Relaxed surfaces of HfNI (Pmmn)

Miller indices refer to the conventional cell with roughly a = 3.7 Å, b = 4.1 Å, c = 9.5 Å. A slab's termination, or an adsorbate's site, needn't be the most stable one. Unless it was free, the lattice is the bulk crystal's, which may come from another functional.

A (001) slab (4 Hf, 4 I and 4 N atoms), relaxed in r2SCAN+rVV10:
12
Lattice="3.7033 0 0 0 4.0961 0 0 0 30.7872" pbc="T T F"
I 2.777 1.024 7.579
Hf 0.926 1.024 9.861
N 0.926 3.072 10.433
N 2.777 1.024 10.951
Hf 2.777 3.072 11.522
I 0.926 3.072 13.802
I 2.777 1.024 16.985
Hf 0.926 1.024 19.265
N 0.926 3.072 19.836
N 2.777 1.024 20.354
Hf 2.777 3.072 20.926
I 0.926 3.072 23.208

A (001) slab (6 Hf, 6 I and 6 N atoms), relaxed in r2SCAN+rVV10 with the first 6 atoms held:
18
Lattice="3.7033 0 0 0 4.0961 0 0 0 40.3356" pbc="T T F"
I 2.777 1.024 17.048
Hf 0.926 1.024 19.335
N 0.926 3.072 19.913
N 2.777 1.024 20.422
Hf 2.777 3.072 21.001
I 0.926 3.072 23.287
I 2.777 1.024 7.633
Hf 0.926 1.024 9.915
N 0.926 3.072 10.488
N 2.777 1.024 11.004
Hf 2.777 3.072 11.578
I 0.926 3.072 13.862
I 2.777 1.024 26.474
Hf 0.926 1.024 28.758
N 0.926 3.072 29.331
N 2.777 1.024 29.848
Hf 2.777 3.072 30.421
I 0.926 3.072 32.703
